Relaxed structures from a DFT study of Mo(PhMe)2 adsorbed on Mo(110)

They can include metastable forms and reference structures, such as a clean host or a free molecule. Learned potentials proposed many of the starting structures, and made any amorphous part.

A slab (C14H16Mo101), relaxed in rev-vdW-DF2 with the first 50 atoms held:
131
Lattice="13.6343 0 0 -4.5448 12.8545 0 0 0 27.5" pbc="T T F"
Mo 0 0 6
Mo 2.727 0 6
Mo 5.454 0 6
Mo 8.181 0 6
Mo 10.907 0 6
Mo -0.909 2.571 6
Mo 1.818 2.571 6
Mo 4.545 2.571 6
Mo 7.272 2.571 6
Mo 9.998 2.571 6
Mo -1.818 5.142 6
Mo 0.909 5.142 6
Mo 3.636 5.142 6
Mo 6.363 5.142 6
Mo 9.089 5.142 6
Mo -2.727 7.713 6
Mo 0 7.713 6
Mo 2.727 7.713 6
Mo 5.454 7.713 6
Mo 8.181 7.713 6
Mo -3.636 10.284 6
Mo -0.909 10.284 6
Mo 1.818 10.284 6
Mo 4.545 10.284 6
Mo 7.272 10.284 6
Mo 0.909 1.286 8.226
Mo 3.636 1.286 8.226
Mo 6.363 1.286 8.226
Mo 9.089 1.286 8.226
Mo 11.816 1.286 8.226
Mo 0 3.856 8.226
Mo 2.727 3.856 8.226
Mo 5.454 3.856 8.226
Mo 8.181 3.856 8.226
Mo 10.907 3.856 8.226
Mo -0.909 6.427 8.226
Mo 1.818 6.427 8.226
Mo 4.545 6.427 8.226
Mo 7.272 6.427 8.226
Mo 9.999 6.427 8.226
Mo -1.818 8.998 8.226
Mo 0.909 8.998 8.226
Mo 3.636 8.998 8.226
Mo 6.363 8.998 8.226
Mo 9.089 8.998 8.226
Mo -2.727 11.569 8.226
Mo 0 11.569 8.226
Mo 2.727 11.569 8.226
Mo 5.454 11.569 8.226
Mo 8.181 11.569 8.226
Mo -0.903 2.575 10.445
Mo 7.265 2.575 10.445
Mo -2.723 7.711 10.448
Mo -0.906 10.28 10.448
Mo 4.542 10.276 10.444
Mo 5.453 0.004 10.451
Mo 13.622 0.009 10.467
Mo 1.818 2.562 10.464
Mo 4.544 2.57 10.455
Mo 10.008 2.563 10.463
Mo 0.908 5.138 10.46
Mo 3.636 5.142 10.459
Mo 6.363 5.143 10.455
Mo 9.086 5.141 10.451
Mo 11.813 5.14 10.457
Mo 0.003 7.711 10.458
Mo 2.73 7.715 10.46
Mo 5.462 7.716 10.465
Mo 8.188 7.712 10.455
Mo 1.818 10.287 10.457
Mo 7.259 10.293 10.467
Mo 9.987 10.292 10.457
Mo -1.815 12.848 10.455
Mo 3.646 12.849 10.463
Mo 6.367 12.851 10.46
Mo 0.937 1.289 12.578
Mo 3.65 1.282 12.603
Mo 6.351 1.288 12.602
Mo 9.024 1.334 12.594
Mo 0.004 3.868 12.585
Mo 2.731 3.86 12.597
Mo 5.452 3.857 12.6
Mo 8.174 3.866 12.601
Mo 10.905 3.882 12.571
Mo -0.903 6.43 12.599
Mo 1.818 6.427 12.609
Mo 4.542 6.423 12.598
Mo 7.279 6.415 12.604
Mo 10.002 6.428 12.601
Mo -1.803 8.988 12.591
Mo 0.908 8.992 12.599
Mo 3.624 8.989 12.585
Mo 6.369 8.971 12.578
Mo 9.109 8.975 12.579
Mo -2.7 11.557 12.579
Mo 0 11.565 12.601
Mo 2.701 11.563 12.57
Mo 11.815 1.265 12.671
Mo 8.234 11.531 12.71
Mo 5.47 11.575 12.665
C 10.252 0.469 14.522
H 9.357 1.103 14.77
C 11.554 1.092 14.915
C 5.544 11.886 14.901
C 12.732 0.241 14.993
C 6.736 11.055 14.995
H 11.625 2.164 15.127
H 4.554 11.464 15.106
C 8.073 11.641 15.101
H 0.063 0.698 15.239
H 6.622 9.991 15.234
H -3.44 11.208 15.315
H 9.152 9.772 15.361
C 9.223 10.827 15.673
Mo 6.613 12.655 16.686
H 9.23 10.86 16.774
H 9.025 1.539 17.941
H 4.898 9.616 18.01
H 4.011 11.934 18.099
C 9.836 0.845 18.163
H 6.642 9.305 18.206
H 11.376 2.398 18.287
C 5.026 12.299 18.272
C 11.167 1.33 18.369
C 6.067 11.366 18.498
C 12.216 0.42 18.626
C 5.793 9.892 18.586
C 7.408 11.87 18.619
H 13.239 0.781 18.743
H 8.229 11.165 18.766
H 5.624 9.589 19.633

A slab (C14H16Mo101), relaxed in rev-vdW-DF2 with the first 50 atoms held:
131
Lattice="13.6343 0 0 -4.5448 12.8545 0 0 0 27.5" pbc="T T F"
Mo 0 0 6
Mo 2.727 0 6
Mo 5.454 0 6
Mo 8.181 0 6
Mo 10.907 0 6
Mo -0.909 2.571 6
Mo 1.818 2.571 6
Mo 4.545 2.571 6
Mo 7.272 2.571 6
Mo 9.998 2.571 6
Mo -1.818 5.142 6
Mo 0.909 5.142 6
Mo 3.636 5.142 6
Mo 6.363 5.142 6
Mo 9.089 5.142 6
Mo -2.727 7.713 6
Mo 0 7.713 6
Mo 2.727 7.713 6
Mo 5.454 7.713 6
Mo 8.181 7.713 6
Mo -3.636 10.284 6
Mo -0.909 10.284 6
Mo 1.818 10.284 6
Mo 4.545 10.284 6
Mo 7.272 10.284 6
Mo 0.909 1.286 8.226
Mo 3.636 1.286 8.226
Mo 6.363 1.286 8.226
Mo 9.089 1.286 8.226
Mo 11.816 1.286 8.226
Mo 0 3.856 8.226
Mo 2.727 3.856 8.226
Mo 5.454 3.856 8.226
Mo 8.181 3.856 8.226
Mo 10.907 3.856 8.226
Mo -0.909 6.427 8.226
Mo 1.818 6.427 8.226
Mo 4.545 6.427 8.226
Mo 7.272 6.427 8.226
Mo 9.999 6.427 8.226
Mo -1.818 8.998 8.226
Mo 0.909 8.998 8.226
Mo 3.636 8.998 8.226
Mo 6.363 8.998 8.226
Mo 9.089 8.998 8.226
Mo -2.727 11.569 8.226
Mo 0 11.569 8.226
Mo 2.727 11.569 8.226
Mo 5.454 11.569 8.226
Mo 8.181 11.569 8.226
Mo 5.458 0.001 10.45
Mo 1.81 2.568 10.446
Mo 7.278 2.567 10.444
Mo 9.09 5.139 10.449
Mo 5.454 7.719 10.444
Mo 10.903 7.717 10.448
Mo -0.912 10.286 10.449
Mo 0.002 0.001 10.46
Mo 2.731 0.002 10.456
Mo 8.181 -0.001 10.456
Mo 10.91 0.002 10.461
Mo -0.907 2.578 10.463
Mo 4.536 2.579 10.464
Mo 10 2.571 10.455
Mo -1.82 5.147 10.453
Mo 0.923 5.132 10.474
Mo 3.628 5.145 10.461
Mo 6.354 5.146 10.461
Mo 0.008 7.705 10.459
Mo 2.735 7.707 10.464
Mo 8.18 7.709 10.458
Mo -3.637 10.284 10.458
Mo 1.811 10.288 10.451
Mo 4.536 10.282 10.464
Mo 7.268 10.28 10.461
Mo 0.905 1.269 12.578
Mo 3.635 1.262 12.574
Mo 6.369 1.276 12.602
Mo 9.091 1.284 12.598
Mo 11.813 1.278 12.596
Mo 5.521 3.801 12.597
Mo -0.015 3.861 12.589
Mo 8.191 3.854 12.602
Mo 10.886 3.858 12.59
Mo -0.941 6.446 12.577
Mo 4.515 6.417 12.649
Mo 7.299 6.432 12.568
Mo 10.003 6.43 12.601
Mo -1.83 9.009 12.6
Mo 0.886 9.026 12.581
Mo 3.631 9.032 12.579
Mo 6.373 9.007 12.583
Mo 9.091 9.003 12.6
Mo -2.729 11.564 12.599
Mo -0.002 11.569 12.603
Mo 2.719 11.581 12.602
Mo 5.458 11.575 12.6
Mo 8.18 11.566 12.607
Mo 2.75 3.859 12.676
Mo 1.765 6.488 12.706
C 4.279 4.658 14.52
H 5.177 4.027 14.765
H -0.224 4.165 14.8
C 3.258 6.93 14.835
C 4.466 6.099 14.871
C 2.993 4.035 14.969
H 5.46 6.538 15.02
C 1.949 6.3 15.085
H 3.348 7.996 15.082
C 1.827 4.858 15.24
H 2.984 2.982 15.265
H 1.125 6.936 15.415
C 0.523 4.241 15.64
H 0.666 3.227 16.036
H 0.007 4.861 16.389
Mo 3.416 5.482 16.692
H 6.985 6.016 17.347
H 6.308 7.656 17.521
C 6.379 6.667 17.994
H 5.695 4.01 18.054
C 4.838 4.662 18.232
C 5.019 6.077 18.243
H 3.999 7.999 18.325
C 3.883 6.915 18.379
H 3.423 3.005 18.487
C 3.542 4.089 18.472
C 2.577 6.341 18.573
C 2.433 4.932 18.706
H 1.709 6.995 18.672
H 1.443 4.498 18.858
H 6.922 6.787 18.946

A slab (C14H16Mo101), relaxed in rev-vdW-DF2 with the first 50 atoms held:
131
Lattice="13.6343 0 0 -4.5448 12.8545 0 0 0 27.5" pbc="T T F"
Mo 0 0 6
Mo 2.727 0 6
Mo 5.454 0 6
Mo 8.181 0 6
Mo 10.907 0 6
Mo -0.909 2.571 6
Mo 1.818 2.571 6
Mo 4.545 2.571 6
Mo 7.272 2.571 6
Mo 9.998 2.571 6
Mo -1.818 5.142 6
Mo 0.909 5.142 6
Mo 3.636 5.142 6
Mo 6.363 5.142 6
Mo 9.089 5.142 6
Mo -2.727 7.713 6
Mo 0 7.713 6
Mo 2.727 7.713 6
Mo 5.454 7.713 6
Mo 8.181 7.713 6
Mo -3.636 10.284 6
Mo -0.909 10.284 6
Mo 1.818 10.284 6
Mo 4.545 10.284 6
Mo 7.272 10.284 6
Mo 0.909 1.286 8.226
Mo 3.636 1.286 8.226
Mo 6.363 1.286 8.226
Mo 9.089 1.286 8.226
Mo 11.816 1.286 8.226
Mo 0 3.856 8.226
Mo 2.727 3.856 8.226
Mo 5.454 3.856 8.226
Mo 8.181 3.856 8.226
Mo 10.907 3.856 8.226
Mo -0.909 6.427 8.226
Mo 1.818 6.427 8.226
Mo 4.545 6.427 8.226
Mo 7.272 6.427 8.226
Mo 9.999 6.427 8.226
Mo -1.818 8.998 8.226
Mo 0.909 8.998 8.226
Mo 3.636 8.998 8.226
Mo 6.363 8.998 8.226
Mo 9.089 8.998 8.226
Mo -2.727 11.569 8.226
Mo 0 11.569 8.226
Mo 2.727 11.569 8.226
Mo 5.454 11.569 8.226
Mo 8.181 11.569 8.226
Mo -0.909 2.574 10.449
Mo 0.902 5.146 10.445
Mo 6.37 5.145 10.446
Mo 2.723 7.712 10.45
Mo 4.548 10.281 10.449
Mo -1.818 12.849 10.445
Mo 6.367 12.85 10.448
Mo 0.001 0.004 10.458
Mo 5.446 0.006 10.464
Mo 8.173 0.008 10.458
Mo 1.827 2.566 10.462
Mo 4.552 2.567 10.462
Mo 7.257 2.58 10.473
Mo 10 2.566 10.453
Mo -1.819 5.141 10.455
Mo 3.644 5.133 10.464
Mo 9.087 5.135 10.462
Mo -0.001 7.713 10.456
Mo 5.449 7.711 10.456
Mo 8.178 7.712 10.46
Mo 10.905 7.711 10.461
Mo -3.632 10.287 10.461
Mo -0.9 10.286 10.464
Mo 1.825 10.279 10.451
Mo 7.272 10.284 10.458
Mo 0.883 1.281 12.568
Mo 9.122 1.265 12.576
Mo 11.812 1.283 12.601
Mo -0.01 3.859 12.602
Mo 2.66 3.911 12.599
Mo 8.194 3.852 12.59
Mo 10.929 3.854 12.589
Mo -0.91 6.429 12.598
Mo 1.812 6.437 12.602
Mo 7.276 6.445 12.577
Mo 10.002 6.436 12.595
Mo 4.546 6.451 12.574
Mo -1.822 8.992 12.6
Mo 0.917 8.986 12.602
Mo 3.638 8.998 12.603
Mo 6.365 9.003 12.599
Mo 9.09 9.002 12.607
Mo 0.005 11.535 12.579
Mo 2.749 11.541 12.581
Mo -2.737 11.561 12.584
Mo 5.465 11.558 12.6
Mo 8.179 11.564 12.6
Mo 6.415 1.225 12.704
Mo 3.667 1.296 12.653
Mo 5.429 3.856 12.676
C 3.904 3.059 14.529
C 4.937 0.791 14.85
H 8.427 3.521 14.762
H 3.004 3.686 14.772
C 3.728 1.618 14.885
H 2.736 1.175 15.033
C 5.19 3.688 14.968
C 6.244 1.427 15.085
H 0.307 12.58 15.094
C 6.364 2.871 15.224
H 5.2 4.743 15.257
H 7.074 0.796 15.411
C 7.671 3.492 15.598
H 7.541 4.522 15.956
H 8.184 2.897 16.37
Mo 4.784 2.246 16.699
H 2.244 1.181 18.057
H 2.478 3.682 18.059
C 3.348 3.049 18.235
C 3.216 1.634 18.264
C 4.354 0.809 18.398
H -0.286 12.578 18.357
C 4.636 3.643 18.474
H 4.734 4.73 18.487
C 5.644 1.418 18.583
H 7.199 4.455 18.621
H 6.528 0.787 18.689
C 5.772 2.834 18.727
H 7.934 2.831 18.71
C 7.098 3.453 19.06
H 7.2 3.555 20.153

A slab (C14H16Mo101), relaxed in rev-vdW-DF2 with the first 50 atoms held:
131
Lattice="13.6343 0 0 -4.5448 12.8545 0 0 0 27.5" pbc="T T F"
Mo 0 0 6
Mo 2.727 0 6
Mo 5.454 0 6
Mo 8.181 0 6
Mo 10.907 0 6
Mo -0.909 2.571 6
Mo 1.818 2.571 6
Mo 4.545 2.571 6
Mo 7.272 2.571 6
Mo 9.998 2.571 6
Mo -1.818 5.142 6
Mo 0.909 5.142 6
Mo 3.636 5.142 6
Mo 6.363 5.142 6
Mo 9.089 5.142 6
Mo -2.727 7.713 6
Mo 0 7.713 6
Mo 2.727 7.713 6
Mo 5.454 7.713 6
Mo 8.181 7.713 6
Mo -3.636 10.284 6
Mo -0.909 10.284 6
Mo 1.818 10.284 6
Mo 4.545 10.284 6
Mo 7.272 10.284 6
Mo 0.909 1.286 8.226
Mo 3.636 1.286 8.226
Mo 6.363 1.286 8.226
Mo 9.089 1.286 8.226
Mo 11.816 1.286 8.226
Mo 0 3.856 8.226
Mo 2.727 3.856 8.226
Mo 5.454 3.856 8.226
Mo 8.181 3.856 8.226
Mo 10.907 3.856 8.226
Mo -0.909 6.427 8.226
Mo 1.818 6.427 8.226
Mo 4.545 6.427 8.226
Mo 7.272 6.427 8.226
Mo 9.999 6.427 8.226
Mo -1.818 8.998 8.226
Mo 0.909 8.998 8.226
Mo 3.636 8.998 8.226
Mo 6.363 8.998 8.226
Mo 9.089 8.998 8.226
Mo -2.727 11.569 8.226
Mo 0 11.569 8.226
Mo 2.727 11.569 8.226
Mo 5.454 11.569 8.226
Mo 8.181 11.569 8.226
Mo 5.45 0.002 10.449
Mo 7.276 2.572 10.45
Mo 3.629 5.139 10.446
Mo 9.096 5.138 10.445
Mo -2.727 7.71 10.449
Mo -0.913 10.288 10.448
Mo 7.272 10.29 10.446
Mo 2.726 0 10.458
Mo 8.174 0.004 10.451
Mo -0.906 2.573 10.461
Mo 1.82 2.572 10.46
Mo 4.549 2.572 10.456
Mo 9.999 2.57 10.456
Mo -1.817 5.142 10.455
Mo 0.911 5.148 10.462
Mo 6.354 5.15 10.464
Mo -0.002 7.718 10.453
Mo 2.742 7.703 10.473
Mo 5.447 7.716 10.462
Mo 8.171 7.717 10.462
Mo 1.826 10.276 10.459
Mo 4.553 10.278 10.465
Mo 9.997 10.28 10.458
Mo 6.354 12.852 10.464
Mo 9.086 12.851 10.461
Mo 0.908 1.282 12.607
Mo 3.634 1.28 12.599
Mo 6.361 1.285 12.603
Mo 9.082 1.298 12.602
Mo 11.82 1.292 12.6
Mo -0.003 3.848 12.595
Mo 2.723 3.838 12.577
Mo 5.453 3.832 12.574
Mo 8.187 3.846 12.602
Mo 10.909 3.854 12.598
Mo -0.93 6.429 12.589
Mo 1.804 6.432 12.59
Mo 7.339 6.373 12.598
Mo 10.009 6.425 12.602
Mo -1.813 9.001 12.601
Mo 0.876 9.018 12.576
Mo 9.116 9.003 12.568
Mo -2.725 11.574 12.6
Mo -0.012 11.58 12.6
Mo 2.704 11.597 12.581
Mo 5.449 11.604 12.578
Mo 8.19 11.577 12.584
Mo 4.57 6.428 12.675
Mo 6.331 8.988 12.653
Mo 3.583 9.058 12.705
C 6.096 7.225 14.528
H 6.998 6.599 14.771
H 1.575 6.751 14.762
C 5.06 9.49 14.849
C 6.27 8.666 14.885
C 4.812 6.592 14.967
H 7.262 9.111 15.031
C 3.754 8.852 15.086
H 5.144 10.556 15.095
C 3.637 7.408 15.223
H 4.804 5.538 15.255
H 2.923 9.481 15.413
C 2.33 6.784 15.598
H 2.464 5.754 15.957
H 1.816 7.378 16.369
Mo 5.217 8.033 16.698
H 7.537 6.612 18.05
H 7.75 9.115 18.056
C 6.662 7.237 18.229
C 6.782 8.653 18.262
C 5.637 9.467 18.403
H 5.722 10.554 18.365
H 5.291 5.543 18.478
C 5.38 6.631 18.469
H 2.823 5.796 18.613
C 4.353 8.846 18.587
H 2.075 7.413 18.714
C 4.237 7.428 18.725
H 3.463 9.47 18.695
C 2.918 6.796 19.058
H 2.82 6.686 20.15
